Relaxed structures from a DFT study of Si(nPr)(OMe)3 adsorbed on Ru(0001), with a full layer of H in fcc hollows

They can include metastable forms and reference structures, such as a clean host or a free molecule. Learned potentials proposed many of the starting structures, and made any amorphous part.

A slab (C6H41O3Ru100Si), relaxed in r2SCAN+rVV10 with the first 50 atoms held:
151
Lattice="13.485 0 0 -6.7425 11.6784 0 0 0 31" pbc="T T F"
Ru 0 1.557 5
Ru 2.697 1.557 5
Ru 5.394 1.557 5
Ru 8.091 1.557 5
Ru 10.788 1.557 5
Ru -1.349 3.893 5
Ru 1.349 3.893 5
Ru 4.045 3.893 5
Ru 6.742 3.893 5
Ru 9.44 3.893 5
Ru -2.697 6.229 5
Ru 0 6.229 5
Ru 2.697 6.229 5
Ru 5.394 6.229 5
Ru 8.091 6.229 5
Ru -4.045 8.564 5
Ru -1.349 8.564 5
Ru 1.349 8.564 5
Ru 4.045 8.564 5
Ru 6.742 8.564 5
Ru -5.394 10.9 5
Ru -2.697 10.9 5
Ru 0 10.9 5
Ru 2.697 10.9 5
Ru 5.394 10.9 5
Ru 1.349 0.779 7.126
Ru 4.045 0.779 7.126
Ru 6.742 0.779 7.126
Ru 9.44 0.779 7.126
Ru 12.136 0.779 7.126
Ru 0 3.114 7.126
Ru 2.697 3.114 7.126
Ru 5.394 3.114 7.126
Ru 8.091 3.114 7.126
Ru 10.788 3.114 7.126
Ru -1.349 5.45 7.126
Ru 1.349 5.45 7.126
Ru 4.045 5.45 7.126
Ru 6.742 5.45 7.126
Ru 9.44 5.45 7.126
Ru -2.697 7.786 7.126
Ru 0 7.786 7.126
Ru 2.697 7.786 7.126
Ru 5.394 7.786 7.126
Ru 8.091 7.786 7.126
Ru -4.045 10.121 7.126
Ru -1.349 10.121 7.126
Ru 1.349 10.121 7.126
Ru 4.045 10.121 7.126
Ru 6.742 10.121 7.126
Ru 0.002 1.555 9.239
Ru 2.701 1.556 9.231
Ru 5.396 1.555 9.236
Ru 8.094 1.556 9.233
Ru 10.791 1.555 9.235
Ru -1.346 3.891 9.236
Ru 1.352 3.89 9.233
Ru 4.048 3.891 9.235
Ru 6.745 3.892 9.236
Ru 9.442 3.891 9.233
Ru -2.695 6.227 9.235
Ru 0.003 6.227 9.235
Ru 2.7 6.226 9.234
Ru 5.397 6.227 9.234
Ru 8.093 6.226 9.232
Ru -4.043 8.562 9.235
Ru -1.346 8.563 9.234
Ru 1.351 8.563 9.234
Ru 4.048 8.562 9.234
Ru 6.745 8.564 9.237
Ru -5.391 10.898 9.238
Ru -2.694 10.899 9.232
Ru 0.003 10.899 9.234
Ru 2.699 10.9 9.233
Ru 5.397 10.898 9.239
Ru 1.349 0.779 11.347
Ru 4.044 0.777 11.346
Ru 6.743 0.779 11.346
Ru 9.44 0.777 11.347
Ru 0.001 3.114 11.347
Ru 2.697 3.114 11.346
Ru 5.394 3.114 11.347
Ru 8.091 3.114 11.346
Ru 10.789 3.114 11.347
Ru -1.348 5.45 11.347
Ru 1.349 5.449 11.346
Ru 4.046 5.448 11.346
Ru 9.439 5.45 11.346
Ru 6.743 5.45 11.347
Ru -2.696 7.785 11.346
Ru 0 7.785 11.346
Ru 2.696 7.784 11.344
Ru 5.394 7.787 11.35
Ru 8.091 7.784 11.345
Ru -4.043 10.123 11.345
Ru -1.348 10.121 11.345
Ru 1.347 10.121 11.345
Ru 4.047 10.121 11.346
Ru 12.139 0.777 11.35
Ru 6.742 10.125 11.35
H 0.024 0.027 12.363
H 5.393 0.002 12.379
H 8.092 0 12.382
H 1.344 2.335 12.383
H 4.044 2.335 12.379
H 6.742 2.336 12.381
H 9.441 2.334 12.376
H -1.347 2.358 12.371
H 0 4.673 12.381
H 2.697 4.673 12.381
H 5.393 4.673 12.382
H 8.09 4.671 12.38
H 10.785 4.671 12.38
H -4.046 7.007 12.381
H -1.349 7.008 12.38
H 1.341 7.003 12.375
H 4.046 7.003 12.373
H 6.742 7.014 12.382
H -5.366 9.329 12.352
H -2.697 9.343 12.38
H 0 9.344 12.381
H 2.69 9.341 12.369
H 5.367 9.336 12.375
H -4.053 11.672 12.385
H 4.025 11.664 12.371
H 2.588 7.646 14.53
H 5.084 8.021 14.505
H 3.567 9.999 14.487
H 7.578 8.327 14.616
O 6.924 10.291 14.57
O 12.109 0.638 14.686
H 10.06 1.015 14.709
H 11.126 2.43 14.652
H -4.657 9.571 14.812
C 11 1.436 15.082
C 7.804 9.295 15.074
H 3.464 6.334 15.323
C 3.224 7.399 15.385
C 4.478 8.262 15.387
C 4.158 9.762 15.382
Si 5.642 10.87 15.409
H 10.942 1.526 16.172
H 7.725 9.199 16.161
H 3.52 10.01 16.238
H 2.635 7.563 16.291
H 5.096 8.013 16.257
H 0.21 1.271 17.027
O 6.045 11.074 16.983
H -5.414 11.574 16.959
C 0.376 0.246 17.37
H 0.437 0.238 18.457

A slab (C6H41O3Ru100Si), relaxed in r2SCAN+rVV10 with the first 50 atoms held:
151
Lattice="13.485 0 0 -6.7425 11.6784 0 0 0 31" pbc="T T F"
Ru 0 1.557 5
Ru 2.697 1.557 5
Ru 5.394 1.557 5
Ru 8.091 1.557 5
Ru 10.788 1.557 5
Ru -1.349 3.893 5
Ru 1.349 3.893 5
Ru 4.045 3.893 5
Ru 6.742 3.893 5
Ru 9.44 3.893 5
Ru -2.697 6.229 5
Ru 0 6.229 5
Ru 2.697 6.229 5
Ru 5.394 6.229 5
Ru 8.091 6.229 5
Ru -4.045 8.564 5
Ru -1.349 8.564 5
Ru 1.349 8.564 5
Ru 4.045 8.564 5
Ru 6.742 8.564 5
Ru -5.394 10.9 5
Ru -2.697 10.9 5
Ru 0 10.9 5
Ru 2.697 10.9 5
Ru 5.394 10.9 5
Ru 1.349 0.779 7.126
Ru 4.045 0.779 7.126
Ru 6.742 0.779 7.126
Ru 9.44 0.779 7.126
Ru 12.136 0.779 7.126
Ru 0 3.114 7.126
Ru 2.697 3.114 7.126
Ru 5.394 3.114 7.126
Ru 8.091 3.114 7.126
Ru 10.788 3.114 7.126
Ru -1.349 5.45 7.126
Ru 1.349 5.45 7.126
Ru 4.045 5.45 7.126
Ru 6.742 5.45 7.126
Ru 9.44 5.45 7.126
Ru -2.697 7.786 7.126
Ru 0 7.786 7.126
Ru 2.697 7.786 7.126
Ru 5.394 7.786 7.126
Ru 8.091 7.786 7.126
Ru -4.045 10.121 7.126
Ru -1.349 10.121 7.126
Ru 1.349 10.121 7.126
Ru 4.045 10.121 7.126
Ru 6.742 10.121 7.126
Ru 0.003 1.555 9.234
Ru 2.7 1.556 9.237
Ru 5.397 1.555 9.235
Ru 8.094 1.556 9.234
Ru 10.791 1.556 9.235
Ru -1.346 3.892 9.233
Ru 1.352 3.891 9.239
Ru 4.047 3.89 9.24
Ru 6.745 3.892 9.234
Ru 9.442 3.891 9.235
Ru -2.694 6.227 9.234
Ru 0.003 6.227 9.235
Ru 2.7 6.228 9.235
Ru 5.397 6.227 9.232
Ru 8.094 6.227 9.235
Ru -4.043 8.563 9.235
Ru -1.346 8.562 9.235
Ru 1.351 8.562 9.235
Ru 4.048 8.562 9.234
Ru 6.745 8.563 9.235
Ru -5.391 10.897 9.232
Ru -2.694 10.898 9.233
Ru 0.002 10.898 9.235
Ru 2.7 10.898 9.236
Ru 5.397 10.898 9.235
Ru 1.346 0.78 11.345
Ru 4.047 0.779 11.347
Ru 6.743 0.779 11.347
Ru 9.44 0.778 11.346
Ru 12.137 0.779 11.346
Ru 0.001 3.112 11.345
Ru 5.394 3.113 11.349
Ru 8.092 3.114 11.347
Ru 10.788 3.115 11.347
Ru -1.348 5.45 11.345
Ru 1.351 5.451 11.348
Ru 4.044 5.45 11.346
Ru 6.743 5.451 11.344
Ru 9.441 5.45 11.346
Ru -2.697 7.785 11.346
Ru 0.002 7.785 11.348
Ru 2.695 7.785 11.347
Ru 5.395 7.786 11.346
Ru 8.092 7.785 11.346
Ru -4.045 10.121 11.345
Ru -1.348 10.121 11.347
Ru 1.349 10.121 11.346
Ru 4.046 10.121 11.346
Ru 6.743 10.121 11.346
Ru 2.696 3.115 11.352
H 0 0 12.381
H 2.696 0.004 12.372
H 5.394 -0.001 12.381
H 8.09 0.001 12.38
H 10.787 0.001 12.38
H 1.317 2.321 12.372
H 4.063 2.325 12.375
H 6.745 2.338 12.382
H 9.438 2.338 12.38
H 12.134 2.338 12.38
H -2.697 4.672 12.381
H 0.001 4.664 12.363
H 2.702 4.689 12.37
H 5.39 4.667 12.369
H 8.096 4.668 12.374
H -1.347 7.008 12.378
H 1.346 7.018 12.383
H 4.044 7.016 12.375
H 6.74 7.014 12.377
H 9.437 7.006 12.382
H -5.394 9.344 12.38
H -2.699 9.344 12.38
H -0.002 9.342 12.38
H 2.696 9.344 12.38
H 5.394 9.342 12.38
H 4.18 5.644 14.363
H 6.768 5.479 14.459
H 5.286 3.428 14.56
H 2.027 0.867 14.681
O 2.393 2.88 14.672
H -0.289 4.063 14.742
H -0.585 5.814 14.711
H 3.743 1.311 14.765
O 1.37 5.298 15.012
C 2.738 1.575 15.113
C -0.013 5.021 15.196
H 7.529 4.151 15.339
C 4.162 5.106 15.319
C 5.349 4.138 15.395
C 6.693 4.854 15.353
Si 2.527 4.265 15.525
H 4.261 5.881 16.09
H 2.701 1.503 16.201
H 6.813 5.509 16.22
H 5.284 3.532 16.307
H -0.269 4.994 16.259
O 2.272 3.818 17.084
H 1.821 5.68 17.914
C 2.339 4.746 18.155
H 3.378 4.978 18.408
H 1.861 4.298 19.026

A slab (C6H41O3Ru100Si), relaxed in r2SCAN+rVV10 with the first 50 atoms held:
151
Lattice="13.485 0 0 -6.7425 11.6784 0 0 0 31" pbc="T T F"
Ru 0 1.557 5
Ru 2.697 1.557 5
Ru 5.394 1.557 5
Ru 8.091 1.557 5
Ru 10.788 1.557 5
Ru -1.349 3.893 5
Ru 1.349 3.893 5
Ru 4.045 3.893 5
Ru 6.742 3.893 5
Ru 9.44 3.893 5
Ru -2.697 6.229 5
Ru 0 6.229 5
Ru 2.697 6.229 5
Ru 5.394 6.229 5
Ru 8.091 6.229 5
Ru -4.045 8.564 5
Ru -1.349 8.564 5
Ru 1.349 8.564 5
Ru 4.045 8.564 5
Ru 6.742 8.564 5
Ru -5.394 10.9 5
Ru -2.697 10.9 5
Ru 0 10.9 5
Ru 2.697 10.9 5
Ru 5.394 10.9 5
Ru 1.349 0.779 7.126
Ru 4.045 0.779 7.126
Ru 6.742 0.779 7.126
Ru 9.44 0.779 7.126
Ru 12.136 0.779 7.126
Ru 0 3.114 7.126
Ru 2.697 3.114 7.126
Ru 5.394 3.114 7.126
Ru 8.091 3.114 7.126
Ru 10.788 3.114 7.126
Ru -1.349 5.45 7.126
Ru 1.349 5.45 7.126
Ru 4.045 5.45 7.126
Ru 6.742 5.45 7.126
Ru 9.44 5.45 7.126
Ru -2.697 7.786 7.126
Ru 0 7.786 7.126
Ru 2.697 7.786 7.126
Ru 5.394 7.786 7.126
Ru 8.091 7.786 7.126
Ru -4.045 10.121 7.126
Ru -1.349 10.121 7.126
Ru 1.349 10.121 7.126
Ru 4.045 10.121 7.126
Ru 6.742 10.121 7.126
Ru 0.003 1.555 9.239
Ru 2.699 1.556 9.236
Ru 5.397 1.556 9.233
Ru 8.094 1.556 9.233
Ru 10.792 1.556 9.237
Ru -1.347 3.891 9.234
Ru 1.352 3.891 9.234
Ru 4.048 3.89 9.234
Ru 6.745 3.891 9.236
Ru 9.441 3.891 9.232
Ru -2.694 6.227 9.235
Ru 0.003 6.226 9.235
Ru 2.7 6.227 9.235
Ru 5.396 6.227 9.235
Ru 8.094 6.227 9.235
Ru -4.043 8.562 9.232
Ru -1.346 8.563 9.235
Ru 1.351 8.563 9.235
Ru 4.049 8.562 9.233
Ru 6.745 8.561 9.23
Ru -5.391 10.899 9.237
Ru -2.694 10.899 9.235
Ru 0.003 10.899 9.235
Ru 2.7 10.899 9.235
Ru 5.397 10.9 9.24
Ru 1.347 0.78 11.349
Ru 4.047 0.78 11.346
Ru 6.743 0.779 11.346
Ru 9.44 0.777 11.346
Ru 0.002 3.115 11.347
Ru 2.694 3.112 11.349
Ru 5.394 3.114 11.346
Ru 8.091 3.114 11.346
Ru 10.791 3.115 11.346
Ru -1.348 5.45 11.346
Ru 1.35 5.45 11.346
Ru 4.046 5.449 11.346
Ru 6.742 5.449 11.347
Ru 9.439 5.449 11.346
Ru -2.696 7.785 11.346
Ru 0.001 7.786 11.346
Ru 2.696 7.785 11.346
Ru 5.395 7.784 11.344
Ru 8.092 7.785 11.346
Ru -4.044 10.119 11.345
Ru -1.348 10.121 11.347
Ru 1.349 10.12 11.347
Ru 4.045 10.121 11.348
Ru 6.743 10.122 11.347
Ru 12.138 0.779 11.351
H 5.393 0.001 12.381
H 8.089 0.002 12.38
H 4.039 2.333 12.382
H 6.743 2.336 12.38
H 9.442 2.335 12.374
H -1.349 2.376 12.366
H 1.341 2.353 12.383
H 0 4.674 12.38
H 2.697 4.672 12.381
H 5.393 4.673 12.382
H 8.09 4.67 12.381
H 10.786 4.67 12.38
H -1.351 7.008 12.38
H 1.349 7.008 12.38
H 4.039 7.004 12.371
H 6.744 7.008 12.38
H 9.437 7.007 12.38
H -5.39 9.347 12.379
H -2.697 9.343 12.381
H -0.001 9.344 12.381
H 2.694 9.339 12.382
H 5.394 9.346 12.37
H 6.749 11.647 12.361
H -4.027 11.67 12.358
H 4.022 11.667 12.369
H 5.05 7.71 14.537
H 6.723 9.63 14.503
H 4.282 10.116 14.485
H 10.183 0.824 14.606
O 12.237 1.081 14.557
H 3.301 0.534 14.736
O 1.258 0.601 14.724
H 10.765 2.495 14.729
H -4.223 10.621 14.741
C 10.957 1.465 15.038
C -4.282 11.642 15.135
H 3.471 7.921 15.299
Si 13.314 0.201 15.421
C 4.531 8.176 15.38
C 4.751 9.682 15.377
C 6.238 10.057 15.392
H 10.901 1.401 16.129
H 4.242 10.132 16.237
H -4.2 11.607 16.227
H 4.922 7.726 16.296
H 6.732 9.594 16.255
H -0.614 2.705 16.931
O -0.199 0.661 16.992
H 1.104 2.284 17.072
C 0.093 1.999 17.377
H 0.017 2.062 18.462

A slab (C6H41O3Ru100Si), relaxed in rev-vdW-DF2 with the first 50 atoms held:
151
Lattice="13.5565 0 0 -6.7782 11.7403 0 0 0 31.1643" pbc="T T F"
Ru 0 1.565 5.027
Ru 2.711 1.565 5.027
Ru 5.423 1.565 5.027
Ru 8.134 1.565 5.027
Ru 10.845 1.565 5.027
Ru -1.356 3.914 5.027
Ru 1.356 3.914 5.027
Ru 4.066 3.914 5.027
Ru 6.778 3.914 5.027
Ru 9.49 3.914 5.027
Ru -2.711 6.262 5.027
Ru 0 6.262 5.027
Ru 2.711 6.262 5.027
Ru 5.423 6.262 5.027
Ru 8.134 6.262 5.027
Ru -4.066 8.609 5.027
Ru -1.356 8.609 5.027
Ru 1.356 8.609 5.027
Ru 4.066 8.609 5.027
Ru 6.778 8.609 5.027
Ru -5.423 10.958 5.027
Ru -2.711 10.958 5.027
Ru 0 10.958 5.027
Ru 2.711 10.958 5.027
Ru 5.423 10.958 5.027
Ru 1.356 0.783 7.164
Ru 4.066 0.783 7.164
Ru 6.778 0.783 7.164
Ru 9.49 0.783 7.164
Ru 12.2 0.783 7.164
Ru 0 3.131 7.164
Ru 2.711 3.131 7.164
Ru 5.423 3.131 7.164
Ru 8.134 3.131 7.164
Ru 10.845 3.131 7.164
Ru -1.356 5.479 7.164
Ru 1.356 5.479 7.164
Ru 4.066 5.479 7.164
Ru 6.778 5.479 7.164
Ru 9.49 5.479 7.164
Ru -2.711 7.827 7.164
Ru 0 7.827 7.164
Ru 2.711 7.827 7.164
Ru 5.423 7.827 7.164
Ru 8.134 7.827 7.164
Ru -4.066 10.175 7.164
Ru -1.356 10.175 7.164
Ru 1.356 10.175 7.164
Ru 4.066 10.175 7.164
Ru 6.778 10.175 7.164
Ru 0.002 1.563 9.287
Ru 2.715 1.564 9.281
Ru 5.425 1.564 9.285
Ru 8.136 1.564 9.283
Ru 10.848 1.563 9.284
Ru -1.353 3.912 9.284
Ru 1.359 3.911 9.282
Ru 4.069 3.912 9.284
Ru 6.781 3.912 9.285
Ru 9.492 3.912 9.283
Ru -2.709 6.26 9.284
Ru 0.003 6.26 9.284
Ru 2.714 6.26 9.283
Ru 5.425 6.26 9.283
Ru 8.136 6.259 9.282
Ru -4.064 8.608 9.284
Ru -1.353 8.608 9.283
Ru 1.358 8.608 9.283
Ru 4.07 8.607 9.283
Ru 6.78 8.609 9.285
Ru -5.42 10.956 9.287
Ru -2.708 10.957 9.282
Ru 0.003 10.956 9.283
Ru 2.714 10.957 9.282
Ru 5.426 10.956 9.286
Ru 1.355 0.782 11.407
Ru 4.066 0.782 11.406
Ru 6.779 0.782 11.405
Ru 9.491 0.781 11.405
Ru 12.204 0.781 11.407
Ru 0.001 3.13 11.406
Ru 2.711 3.13 11.406
Ru 5.423 3.131 11.406
Ru 8.135 3.13 11.405
Ru 10.847 3.131 11.404
Ru -1.354 5.478 11.405
Ru 1.356 5.478 11.404
Ru 4.067 5.478 11.405
Ru 6.779 5.479 11.406
Ru 9.49 5.478 11.405
Ru -2.711 7.827 11.405
Ru 0 7.826 11.405
Ru 2.711 7.825 11.402
Ru 5.422 7.828 11.408
Ru 8.134 7.826 11.404
Ru -4.065 10.176 11.404
Ru -1.355 10.175 11.405
Ru 1.355 10.175 11.404
Ru 4.069 10.175 11.404
Ru 6.777 10.178 11.408
H 0.018 0.021 12.44
H 5.422 0.001 12.448
H 4.065 2.348 12.448
H 6.778 2.348 12.449
H 9.491 2.345 12.445
H -1.355 2.365 12.44
H 0 4.697 12.449
H 2.711 4.698 12.449
H 5.421 4.698 12.45
H 8.133 4.696 12.449
H 10.843 4.696 12.448
H -4.068 7.044 12.449
H -1.356 7.045 12.449
H 1.351 7.042 12.444
H 4.067 7.042 12.446
H -5.4 9.383 12.427
H -2.712 9.393 12.449
H 0.001 9.393 12.449
H 2.707 9.392 12.439
H 5.4 9.384 12.446
H 4.053 11.73 12.442
H 8.136 0 12.45
H 1.351 2.347 12.451
H 6.775 7.051 12.45
H -4.073 11.735 12.452
H 2.367 7.849 14.648
H 3.491 10.164 14.575
H 4.888 8.089 14.705
H 7.436 8.327 14.724
O 6.852 10.326 14.718
O 12.163 0.69 14.842
H 11.283 2.544 14.776
H 10.126 1.186 14.863
H -4.82 9.529 14.974
C 11.099 1.559 15.229
C 7.69 9.282 15.213
H 3.137 6.52 15.543
C 2.957 7.606 15.546
C 4.035 9.915 15.506
C 4.265 8.396 15.564
Si 5.581 10.955 15.561
H 11.049 1.674 16.325
H 7.591 9.159 16.304
H 3.376 10.227 16.336
H 2.339 7.848 16.424
H 4.84 8.136 16.469
H 0.303 1.165 17.081
O 5.971 11.124 17.155
H -5.523 11.422 17.385
C 0.295 0.185 17.586
H 0.198 0.342 18.669

A slab (C6H41O3Ru100Si), relaxed in vdW-DF2 with the first 50 atoms held:
151
Lattice="13.9732 0 0 -6.9866 12.1011 0 0 0 32.1222" pbc="T T F"
Ru 0 1.613 5.181
Ru 2.795 1.613 5.181
Ru 5.589 1.613 5.181
Ru 8.384 1.613 5.181
Ru 11.178 1.613 5.181
Ru -1.398 4.034 5.181
Ru 1.398 4.034 5.181
Ru 4.191 4.034 5.181
Ru 6.986 4.034 5.181
Ru 9.782 4.034 5.181
Ru -2.795 6.455 5.181
Ru 0 6.455 5.181
Ru 2.795 6.455 5.181
Ru 5.589 6.455 5.181
Ru 8.384 6.455 5.181
Ru -4.191 8.874 5.181
Ru -1.398 8.874 5.181
Ru 1.398 8.874 5.181
Ru 4.191 8.874 5.181
Ru 6.986 8.874 5.181
Ru -5.589 11.295 5.181
Ru -2.795 11.295 5.181
Ru 0 11.295 5.181
Ru 2.795 11.295 5.181
Ru 5.589 11.295 5.181
Ru 1.398 0.807 7.384
Ru 4.191 0.807 7.384
Ru 6.986 0.807 7.384
Ru 9.782 0.807 7.384
Ru 12.575 0.807 7.384
Ru 0 3.227 7.384
Ru 2.795 3.227 7.384
Ru 5.589 3.227 7.384
Ru 8.384 3.227 7.384
Ru 11.178 3.227 7.384
Ru -1.398 5.647 7.384
Ru 1.398 5.647 7.384
Ru 4.191 5.647 7.384
Ru 6.986 5.647 7.384
Ru 9.782 5.647 7.384
Ru -2.795 8.068 7.384
Ru 0 8.068 7.384
Ru 2.795 8.068 7.384
Ru 5.589 8.068 7.384
Ru 8.384 8.068 7.384
Ru -4.191 10.487 7.384
Ru -1.398 10.487 7.384
Ru 1.398 10.487 7.384
Ru 4.191 10.487 7.384
Ru 6.986 10.487 7.384
Ru 0.003 1.612 9.572
Ru 2.798 1.613 9.567
Ru 5.591 1.612 9.571
Ru 8.386 1.613 9.568
Ru 11.181 1.612 9.569
Ru -1.395 4.032 9.57
Ru 1.4 4.032 9.568
Ru 4.194 4.032 9.57
Ru 6.989 4.033 9.571
Ru 9.783 4.032 9.568
Ru -2.792 6.452 9.569
Ru 0.002 6.452 9.569
Ru 2.797 6.452 9.569
Ru 5.592 6.452 9.568
Ru 8.386 6.452 9.567
Ru -4.189 8.872 9.569
Ru -1.395 8.873 9.569
Ru 1.4 8.873 9.569
Ru 4.195 8.872 9.568
Ru 6.989 8.873 9.57
Ru -5.587 11.293 9.571
Ru -2.792 11.294 9.567
Ru 0.002 11.293 9.568
Ru 2.796 11.294 9.567
Ru 5.592 11.293 9.571
Ru 1.396 0.807 11.758
Ru 4.19 0.806 11.757
Ru 6.987 0.807 11.756
Ru 9.781 0.805 11.755
Ru 12.579 0.806 11.757
Ru 0 3.226 11.758
Ru 2.794 3.227 11.757
Ru 5.589 3.227 11.757
Ru 8.384 3.226 11.756
Ru 11.179 3.227 11.755
Ru -1.397 5.647 11.756
Ru 1.397 5.647 11.756
Ru 4.192 5.647 11.757
Ru 6.986 5.649 11.757
Ru 9.78 5.647 11.756
Ru -2.795 8.068 11.756
Ru 0 8.067 11.756
Ru 2.794 8.066 11.752
Ru 5.589 8.069 11.758
Ru 8.383 8.066 11.754
Ru -4.19 10.49 11.755
Ru -1.397 10.488 11.756
Ru 1.396 10.488 11.755
Ru 4.192 10.488 11.752
Ru 6.985 10.492 11.756
H 0.013 0.017 12.766
H 5.588 0.002 12.777
H 8.385 0.001 12.78
H -1.4 2.436 12.773
H 1.393 2.421 12.78
H 4.189 2.42 12.777
H 6.985 2.421 12.778
H 9.783 2.418 12.776
H -0.001 4.842 12.778
H 2.793 4.843 12.779
H 5.587 4.843 12.779
H 8.382 4.841 12.778
H 11.175 4.84 12.778
H -1.399 7.263 12.778
H 1.393 7.261 12.776
H 4.192 7.261 12.775
H 6.984 7.269 12.782
H 9.779 7.262 12.779
H -5.571 9.672 12.756
H -2.797 9.682 12.779
H 0 9.683 12.778
H 2.79 9.683 12.77
H 5.569 9.674 12.772
H -4.198 12.097 12.782
H 4.177 12.092 12.769
H 3.74 10.325 15.039
H 2.702 7.938 15.122
H 11.536 2.439 15.248
H 5.209 8.305 15.216
H 7.728 8.691 15.243
O 7.089 10.683 15.224
H 10.43 1.052 15.337
O 12.489 0.617 15.351
H -4.97 9.923 15.376
C 11.372 1.467 15.712
C 7.994 9.652 15.692
H 3.52 6.668 16.04
C 3.285 7.736 16.026
C 4.27 10.115 15.976
C 4.566 8.593 16.056
Si 5.771 11.242 16.065
H 11.304 1.591 16.797
H 7.968 9.559 16.78
H 3.582 10.395 16.784
H 2.649 7.955 16.888
H 5.129 8.371 16.97
O 6.127 11.405 17.681
H -5.814 11.945 17.814
H 0.028 1.203 17.872
C 0.194 0.167 18.18
H 0.179 0.106 19.267
